Relaxed surfaces of Bi4Si3O12 (I-43d)

Miller indices refer to the conventional cell with roughly a = 10.3 Å. A slab's termination, or an adsorbate's site, needn't be the most stable one. Unless it was free, the lattice is the bulk crystal's, which may come from another functional.

A (100) slab with Bi4SiO8 beyond the crystal's formula (Bi20O56Si13), relaxed in r2SCAN:
89
Lattice="10.3117 0 0 0 10.3117 0 0 0 26.5681" pbc="T T F"
O 6.234 6.836 7.493
O 4.077 8.632 7.493
Bi 2.274 7.108 7.916
Bi 8.038 8.36 7.916
O 1.942 0.555 8.225
O 8.37 4.601 8.225
O 8.3 0.107 8.347
O 2.011 5.048 8.347
Si 5.156 7.734 8.286
Bi 3.906 0.838 8.594
Bi 6.405 4.317 8.594
O 6.583 2.173 8.751
O 3.728 2.983 8.751
O 4.075 6.809 9.165
O 6.237 8.659 9.165
Si 7.732 1.227 9.381
Si 2.58 3.929 9.381
O 1.354 7.606 9.737
O 8.958 7.861 9.737
O 9.021 2.123 9.868
O 1.29 3.033 9.868
Bi 0.803 0.917 10.062
Bi 9.509 4.239 10.062
O 3.148 0.654 10.704
O 7.164 4.502 10.704
Si 0 7.734 10.653
O 7.158 0.504 10.753
O 3.154 4.652 10.753
Bi 3.421 6.674 11.38
Bi 6.89 8.793 11.38
O 10.111 6.397 11.543
O 0.201 9.07 11.543
O 5.506 6.394 11.565
O 4.806 9.073 11.565
Si 3.926 0.054 12.011
Si 6.386 5.101 12.011
O 0.793 1.447 12.397
O 9.519 3.709 12.397
O 4.817 1.204 12.731
O 5.495 3.952 12.731
Bi 6.989 1.88 12.979
Bi 3.323 3.276 12.979
O 7.434 5.691 13.131
O 2.878 9.776 13.131
Si 0 2.578 13.284
O 3.113 5.456 13.438
O 7.198 10.012 13.438
Bi 9.614 5.901 13.589
Bi 0.698 9.567 13.589
O 1.374 7.395 13.837
O 8.938 8.073 13.837
O 9.18 1.785 14.172
O 1.131 3.37 14.172
Si 2.523 6.504 14.557
Si 7.788 8.964 14.557
O 6.492 2.377 15.026
O 3.82 2.778 15.026
O 3.816 7.384 15.003
O 6.495 8.084 15.003
Bi 6.215 5.999 15.188
Bi 4.097 9.468 15.188
O 8.238 5.732 15.815
O 2.074 9.736 15.815
Si 5.156 2.578 15.916
O 1.924 5.726 15.864
O 8.388 9.742 15.864
Bi 8.651 1.775 16.506
Bi 1.661 3.381 16.506
O 0.455 1.288 16.7
O 9.857 3.868 16.7
O 5.028 1.224 16.831
O 5.283 3.932 16.831
Si 8.961 5.158 17.187
Si 1.351 10.31 17.187
O 6.081 6.653 17.403
O 4.231 8.814 17.403
O 9.907 6.306 17.817
O 0.405 9.161 17.817
Bi 1.74 6.484 17.974
Bi 8.572 8.983 17.974
O 2.47 0.567 18.221
O 7.841 4.589 18.221
O 8.289 0.636 18.343
O 2.023 4.52 18.343
Si 5.156 7.734 18.282
Bi 4.53 0.304 18.652
Bi 5.782 4.852 18.652
O 4.258 6.655 19.076
O 6.054 8.812 19.076

A (100) slab with Bi2SiO6 beyond the crystal's formula (Bi18O54Si13, net moment 2 μB), relaxed in r2SCAN:
85
Lattice="10.3117 0 0 0 10.3117 0 0 0 26.5681" pbc="T T F"
O 9.858 6.894 6.947
O 0.343 2.838 7.202
Bi 0.85 0.874 7.729
Bi 9.755 4.649 7.898
O 2.884 0.898 8.245
O 8.02 8.429 8.244
Si 9.498 7.747 8.311
O 4.975 9.47 8.381
O 6.005 5.996 8.482
O 7.844 4.018 8.561
O 0.292 8.881 8.779
Si 3.889 0.041 9.207
Bi 6.25 8.008 9.29
Si 6.722 4.885 9.39
O 9.578 6.474 9.355
O 0.454 1.31 9.765
O 0.038 4.008 9.889
O 5.7 3.723 9.972
O 4.702 1.164 10.123
Bi 6.817 1.642 10.23
O 3.058 9.434 10.285
Bi 3.531 3.419 10.364
Si 0.154 2.608 10.718
O 7.366 5.592 10.752
O 7.092 9.833 10.826
O 3.429 5.449 10.922
Bi 0.998 9.242 10.89
Bi 9.464 5.937 11.407
O 1.409 7.18 11.351
O 9.094 2.28 11.538
O 8.998 8.063 11.554
O 1.445 2.87 11.692
Si 2.667 6.369 12.008
Si 7.771 9.004 12.041
O 6.458 1.961 12.309
O 4.037 3.112 12.426
O 3.83 7.336 12.636
O 6.579 8.08 12.707
Bi 4.386 9.39 12.837
Bi 5.996 5.94 12.9
O 2.248 9.742 13.133
O 8.367 10.03 13.15
Si 5.271 2.506 13.286
O 2.035 5.506 13.251
O 8.068 5.748 13.548
Bi 8.644 1.823 13.638
Bi 1.784 3.436 13.783
O 0.407 1.228 13.893
O 9.991 3.983 13.939
O 4.758 1.258 14.198
O 5.906 3.683 14.212
Si 1.347 10.286 14.374
Si 9.036 5.087 14.703
O 5.4 6.287 14.977
O 4.787 8.952 14.951
O 0.449 9.066 14.97
Bi 8.613 8.625 15.169
O 9.885 6.351 15.286
O 2.278 0.596 15.556
Bi 1.626 6.818 15.674
O 8.192 4.301 15.824
O 8.28 0.385 15.873
Si 5.201 7.647 15.854
Bi 4.318 0.874 16.245
O 1.863 4.712 16.181
Bi 6.121 4.16 16.298
O 3.864 3.017 16.353
O 6.62 7.877 16.621
O 6.42 2.033 16.698
O 3.935 7.44 16.875
Si 7.607 1.027 17.247
Bi 0.393 1.444 17.203
O 9.158 8.458 17.219
Si 2.748 3.847 17.264
O 1.236 7.41 17.776
O 8.765 1.76 18.093
O 1.839 2.775 18.073
O 6.785 10.236 18.144
O 3.622 4.845 18.222
Si 0.127 8.537 18.253
O 0.837 10.002 18.281
Bi 7.352 8.276 18.657
Bi 3.58 6.847 18.863
O 5.566 7.286 19.346
O 9.589 8.211 19.625

A (100) slab with Bi8Si2O14 beyond the crystal's formula (Bi20O50Si11), relaxed in r2SCAN:
81
Lattice="10.3117 0 0 0 10.3117 0 0 0 25.6197" pbc="T T F"
Bi 9.477 4.693 7.448
Bi 0.976 0.511 7.477
O 3.019 0.402 7.672
O 7.421 4.654 7.664
O 2.736 4.602 7.939
O 5.351 6.2 8.246
Bi 7.097 9.165 8.233
Bi 3.299 6.507 8.37
O 4.981 9.079 8.385
O 9.788 6.35 8.536
O 0.543 9.154 8.517
Si 6.409 5.142 8.851
Si 3.963 10.217 8.916
O 9.529 3.572 9.219
O 0.944 1.549 9.297
O 5.581 3.816 9.382
O 4.772 1.205 9.496
Bi 6.844 1.808 9.698
Bi 3.422 3.348 9.688
O 7.244 5.724 10.145
O 3.065 9.614 10.148
Si 0.059 2.585 10.205
O 7.2 9.914 10.3
O 3.359 5.624 10.381
Bi 9.381 6.027 10.609
Bi 0.924 9.389 10.627
O 1.414 7.307 10.848
O 9.004 8.114 10.942
O 9.254 1.807 11.073
O 1.176 3.398 11.056
Si 7.766 8.996 11.543
Si 2.627 6.489 11.579
O 6.367 1.961 11.881
O 3.952 3.244 11.927
O 6.534 8.13 12.128
O 3.782 7.402 12.247
Bi 6.027 6.013 12.434
Bi 4.307 9.5 12.46
O 2.008 5.556 12.748
O 8.344 9.946 12.726
Si 5.179 2.619 12.807
O 8.12 5.777 12.876
O 2.198 9.755 12.887
Bi 8.593 1.738 13.164
Bi 1.765 3.459 13.176
O 9.963 3.988 13.367
O 0.378 1.239 13.504
O 4.565 1.406 13.733
O 5.845 3.823 13.689
Si 9.056 5.148 14.036
Si 1.253 0.009 14.08
O 6.004 6.646 14.551
O 4.433 8.893 14.556
O 0.375 9.08 14.677
O 9.877 6.357 14.77
Bi 1.649 6.845 14.998
Bi 8.6 8.701 15.003
O 8.198 4.418 15.241
O 2.182 0.576 15.314
Si 5.172 7.737 15.412
O 8.292 0.524 15.465
O 1.868 4.703 15.475
Bi 4.398 0.932 15.916
Bi 5.939 4.353 15.929
O 3.788 3.007 16.098
O 6.401 2.201 16.245
O 4.098 6.843 16.268
O 6.129 8.547 16.45
Si 2.497 3.812 16.7
Si 7.731 1.368 16.762
O 1.419 7.216 17.11
O 8.93 8.295 17.073
Bi 9.093 4.474 17.247
O 1.37 2.795 17.253
Bi 1.449 0.677 17.389
O 8.802 2.421 17.351
O 7.185 5.02 17.688
O 3.018 4.761 17.93
O 7.248 0.362 17.957
Bi 3.113 6.806 18.12
Bi 7.294 8.621 18.188

A (100) slab with Bi4SiO12 beyond the crystal's formula (Bi20O60Si13), relaxed in r2SCAN:
93
Lattice="10.3117 0 0 0 10.3117 0 0 0 28.1311" pbc="T T F"
O 4.768 2.034 7.577
O 10.227 6.928 8.002
O 0.16 8.338 7.987
O 5.508 6.435 8.241
O 4.732 9.021 8.217
Bi 2.133 6.967 8.624
Bi 8.3 8.494 8.601
Bi 5.622 3.572 8.674
O 2.15 0.556 8.934
O 2.254 4.919 9.034
O 8.418 0.194 9.111
Bi 4.184 0.639 9.057
Si 5.183 7.71 9.119
O 6.483 1.94 9.758
O 4.02 3.147 9.974
O 6.462 8.258 10.012
O 3.877 7.411 10.085
Si 7.822 1.16 10.269
Si 2.683 4.033 10.306
O 9.054 8.083 10.544
O 1.301 7.171 10.568
O 9.019 2.19 10.664
Bi 1.102 0.915 10.8
O 1.466 3.047 10.769
Bi 9.438 4.242 11.122
Si 0.038 7.678 11.448
O 3.184 0.6 11.473
O 7.349 4.549 11.484
O 7.386 0.334 11.616
O 3.056 4.911 11.638
Bi 7.005 8.564 12.09
O 5.546 6.403 12.227
Bi 3.469 6.974 12.161
O 0.52 8.964 12.312
O 4.946 9.109 12.296
O 9.857 6.435 12.39
Si 6.477 5.153 12.705
Si 3.995 0.031 12.76
O 9.676 3.689 13.147
O 0.852 1.4 13.262
O 5.578 3.972 13.409
O 4.83 1.222 13.492
Bi 3.484 3.455 13.601
Bi 6.959 1.752 13.77
O 7.421 5.781 13.894
O 3.003 9.646 13.857
Si 0.058 2.535 14.095
O 3.261 5.493 14.322
Bi 0.903 9.53 14.36
O 7.223 10 14.377
Bi 9.528 6.02 14.503
O 1.4 7.336 14.704
O 9.005 8.106 14.827
O 9.182 1.883 15.007
O 1.131 3.385 15.02
Si 2.576 6.483 15.434
Si 7.774 8.937 15.472
O 6.402 2.184 15.843
O 3.814 3.015 15.771
O 6.511 7.993 15.832
O 3.82 7.407 15.933
Bi 6 5.909 15.97
Bi 4.404 9.459 16.011
O 8.049 5.416 16.499
O 2.352 9.923 16.483
Si 5.091 2.592 16.708
O 1.961 5.664 16.712
O 8.231 9.739 16.855
Bi 1.777 3.546 17.007
O 0.513 1.278 17.302
Bi 8.735 1.863 17.254
O 4.637 1.301 17.592
O 5.414 3.918 17.599
O 9.937 3.933 17.574
Si 1.448 0.028 17.754
Si 8.841 5.119 17.89
O 0.463 9.009 18.003
O 5.893 6.5 18.076
O 4.72 8.989 18.131
O 9.583 6.534 18.268
Si 5.4 7.768 18.993
Bi 8.588 9.119 18.962
O 2.279 0.32 19.097
O 7.9 4.536 19.063
O 8.571 0.76 19.24
Bi 0.964 7.317 19.193
Bi 4.34 0.532 19.54
Bi 5.843 4.7 19.538
O 6.788 8.418 19.672
O 4.244 2.727 20.109
O 5.667 2.494 20.155
O 4.487 7.231 20.156
O 9.835 8.239 20.376

A (100) slab with Bi4SiO12 beyond the crystal's formula (Bi20O60Si13), relaxed in r2SCAN:
93
Lattice="10.3117 0 0 0 10.3117 0 0 0 28.1311" pbc="T T F"
O 4.749 1.952 7.554
O 10.219 6.937 7.997
O 0.152 8.333 7.979
O 4.727 8.962 8.181
O 5.547 6.387 8.262
Bi 5.603 3.53 8.6
Bi 2.142 6.976 8.625
Bi 8.281 8.507 8.605
O 2.166 0.485 8.949
O 2.241 4.931 9.033
O 8.417 0.202 9.113
Bi 4.207 0.576 9.058
Si 5.192 7.675 9.105
O 6.507 1.973 9.742
O 4.021 3.154 9.935
O 6.453 8.265 10.006
O 3.883 7.387 10.075
Si 7.821 1.175 10.268
Si 2.689 4.029 10.29
O 9.053 8.095 10.542
O 1.299 7.185 10.562
O 9.029 2.183 10.685
O 1.471 3.041 10.747
Bi 1.118 0.904 10.792
Bi 9.445 4.233 11.119
Si 0.035 7.687 11.446
O 3.169 0.63 11.517
O 7.363 4.547 11.499
O 7.362 0.346 11.608
O 3.057 4.897 11.634
Bi 6.993 8.577 12.086
O 5.548 6.402 12.226
Bi 3.469 6.96 12.155
O 0.522 8.968 12.316
O 4.933 9.113 12.29
O 9.856 6.443 12.387
Si 6.48 5.153 12.706
Si 3.989 0.033 12.777
O 9.694 3.697 13.15
O 0.85 1.397 13.287
O 5.576 3.973 13.411
O 4.832 1.213 13.521
Bi 3.483 3.452 13.602
Bi 6.956 1.758 13.774
O 7.415 5.786 13.901
O 3.009 9.637 13.88
Si 0.061 2.542 14.107
O 3.257 5.49 14.323
Bi 0.9 9.536 14.362
O 7.231 10.005 14.377
Bi 9.535 6.023 14.496
O 1.395 7.331 14.707
O 9.006 8.107 14.833
O 9.176 1.906 15.019
O 1.131 3.395 15.032
Si 2.574 6.482 15.434
Si 7.773 8.938 15.472
O 6.403 2.197 15.85
O 3.811 3.012 15.782
O 6.508 7.994 15.824
O 3.817 7.408 15.93
Bi 6.007 5.905 15.956
Bi 4.397 9.456 16.012
O 8.043 5.386 16.491
O 2.353 9.939 16.49
Si 5.093 2.599 16.718
O 1.966 5.669 16.719
O 8.223 9.742 16.857
Bi 1.785 3.55 17.015
O 0.511 1.293 17.304
Bi 8.735 1.891 17.256
O 4.652 1.304 17.606
O 5.409 3.926 17.61
O 9.938 3.941 17.596
Si 1.446 0.044 17.756
Si 8.836 5.129 17.888
O 0.461 9.024 18.003
O 5.926 6.514 18.066
O 9.575 6.556 18.226
O 4.681 8.973 18.152
Si 5.411 7.767 18.993
Bi 8.588 9.137 18.952
O 2.274 0.337 19.103
O 7.902 4.574 19.08
O 8.578 0.774 19.242
Bi 0.952 7.315 19.168
Bi 4.336 0.525 19.541
Bi 5.838 4.744 19.539
O 6.783 8.458 19.659
O 4.239 2.733 20.12
O 5.645 2.504 20.175
O 4.535 7.165 20.156
O 9.819 8.228 20.358

A (100) slab with Bi4SiO12 beyond the crystal's formula (Bi20O60Si13, net moment 2 μB), relaxed in r2SCAN:
93
Lattice="10.3117 0 0 0 10.3117 0 0 0 28.1311" pbc="T T F"
O 4.606 2.131 7.627
O 10.261 6.895 7.829
O 0.235 8.199 7.857
O 4.95 6.528 8.2
O 4.834 9.187 8.246
Bi 2.418 6.831 8.611
Bi 8.312 8.551 8.591
Bi 5.527 3.626 8.708
O 8.454 0.24 9.035
O 2.116 0.548 8.963
O 2.524 4.799 9.015
Bi 4.13 0.719 9.129
Si 5.112 7.821 9.119
O 6.571 2.025 9.606
O 6.524 8.074 9.922
Si 7.831 1.2 10.196
O 4.093 3.057 10.171
O 3.82 7.665 10.155
Si 2.74 3.969 10.383
O 1.28 6.956 10.477
O 9.174 8.18 10.467
O 9.034 2.169 10.704
O 1.466 3.038 10.768
Bi 1.065 0.891 10.862
Bi 9.442 4.248 11.121
Si 0.111 7.626 11.373
O 7.3 0.327 11.471
O 3.156 0.581 11.518
O 7.35 4.548 11.503
O 3.061 4.91 11.669
Bi 7.016 8.602 12.087
O 5.529 6.397 12.22
Bi 3.455 6.954 12.229
O 0.707 8.866 12.248
O 9.802 6.453 12.335
O 4.97 9.111 12.284
Si 6.469 5.157 12.716
Si 4.017 0.024 12.776
O 9.726 3.71 13.133
O 0.852 1.379 13.233
O 5.592 3.974 13.438
O 4.838 1.224 13.498
Bi 3.506 3.409 13.679
Bi 6.989 1.792 13.75
O 7.413 5.802 13.9
O 3.063 9.617 13.903
Si 0.057 2.515 14.079
O 7.226 9.972 14.183
O 3.294 5.486 14.316
Bi 0.925 9.479 14.343
Bi 9.541 6.034 14.48
O 1.424 7.306 14.706
O 9.015 8.132 14.733
O 9.145 1.867 14.927
O 1.144 3.315 15.027
Si 7.794 9.004 15.371
Si 2.595 6.442 15.451
O 6.429 2.188 15.809
O 3.845 2.954 15.814
O 6.541 8.056 15.787
O 3.834 7.39 15.924
Bi 6.086 5.966 15.975
Bi 4.333 9.446 16.027
O 8.13 5.5 16.498
O 2.302 9.955 16.463
Si 5.151 2.595 16.728
O 1.991 5.599 16.693
O 8.259 9.862 16.677
Bi 1.705 3.506 17.053
O 0.463 1.259 17.301
Bi 8.662 1.727 17.275
O 5.473 3.926 17.616
O 9.948 3.929 17.567
O 4.82 1.285 17.656
Si 1.428 0.04 17.78
Si 8.922 5.157 17.895
O 6.043 6.629 18.1
O 4.392 8.877 18.221
O 0.532 9.036 18.163
O 9.725 6.525 18.261
O 2.322 0.514 19.039
Bi 8.381 9.003 18.992
O 7.948 4.667 19.081
Si 5.26 7.737 19.054
O 8.408 0.69 19.204
Bi 0.899 7.388 19.415
Bi 4.356 0.433 19.52
Bi 5.879 4.857 19.523
O 6.411 8.669 19.786
O 4.419 6.833 20.047
O 4.336 2.755 20.203
O 5.639 2.484 20.36
O 9.669 8.213 20.51
